Relaxed structures from a DFT study of these cases:
- bulk tetragonal (P4mm) PbTiO3; stress-free
- bulk cubic perovskite SrRuO3; stress-free
- a shorted capacitor of tetragonal (P4mm) PbTiO3 (001) between SrO-ended SrRuO3(001) electrodes; 25 cation planes thick, ending in TiO2, cubic perovskite SrRuO3 strained to fit the film, abrupt single-domain model

They can include metastable forms, forms that only their symmetry keeps from distorting, and reference structures, such as a clean host or a free molecule. Many lattices were held, and may come from another functional. Learned potentials proposed many of the starting structures, and made any amorphous part.

A periodic stack of film and electrode (48 O, 12 Pb, 3 Ru, 4 Sr and 13 Ti atoms), relaxed in r2SCAN+rVV10 with its third lattice vector free:
80
Lattice="3.8785 0 0 0 3.8785 0 0 0 64.5824" pbc="T T T"
Pb 0 0 0.079
O 1.939 0 1.804
O 0 1.939 1.804
Ti 1.939 1.939 2.031
O 1.939 1.939 3.857
Pb 0 0 4.132
O 1.939 0 5.851
O 0 1.939 5.851
Ti 1.939 1.939 6.076
O 1.939 1.939 7.903
Pb 0 0 8.179
O 1.939 0 9.899
O 0 1.939 9.899
Ti 1.939 1.939 10.123
O 1.939 1.939 11.951
Pb 0 0 12.227
O 1.939 0 13.947
O 0 1.939 13.947
Ti 1.939 1.939 14.171
O 1.939 1.939 15.998
Pb 0 0 16.274
O 1.939 0 17.993
O 0 1.939 17.993
Ti 1.939 1.939 18.217
O 1.939 1.939 20.044
Pb 0 0 20.32
O 1.939 0 22.039
O 0 1.939 22.039
Ti 1.939 1.939 22.264
O 1.939 1.939 24.091
Pb 0 0 24.366
O 1.939 0 26.085
O 0 1.939 26.085
Ti 1.939 1.939 26.31
O 1.939 1.939 28.137
Pb 0 0 28.413
O 1.939 0 30.132
O 0 1.939 30.132
Ti 1.939 1.939 30.357
O 1.939 1.939 32.184
Pb 0 0 32.46
O 1.939 0 34.179
O 0 1.939 34.179
Ti 1.939 1.939 34.404
O 1.939 1.939 36.23
Pb 0 0 36.507
O 1.939 0 38.225
O 0 1.939 38.225
Ti 1.939 1.939 38.45
O 1.939 1.939 40.277
Pb 0 0 40.553
O 1.939 0 42.272
O 0 1.939 42.272
Ti 1.939 1.939 42.489
O 1.939 1.939 44.323
Pb 0 0 44.588
O 1.939 0 46.344
O 0 1.939 46.344
Ti 1.939 1.939 46.516
O 1.939 1.939 48.323
Sr 0 0 48.578
O 1.939 0 50.302
O 0 1.939 50.302
Ru 1.939 1.939 50.4
O 1.939 1.939 52.371
Sr 0 0 52.461
O 1.939 0 54.372
O 0 1.939 54.372
Ru 1.939 1.939 54.416
O 1.939 1.939 56.379
Sr 0 0 56.468
O 1.939 0 58.373
O 0 1.939 58.373
Ru 1.939 1.939 58.47
O 1.939 1.939 60.376
Sr 0 0 60.625
O 1.939 0 62.327
O 0 1.939 62.327
Ti 1.939 1.939 62.571
O 1.939 1.939 64.391
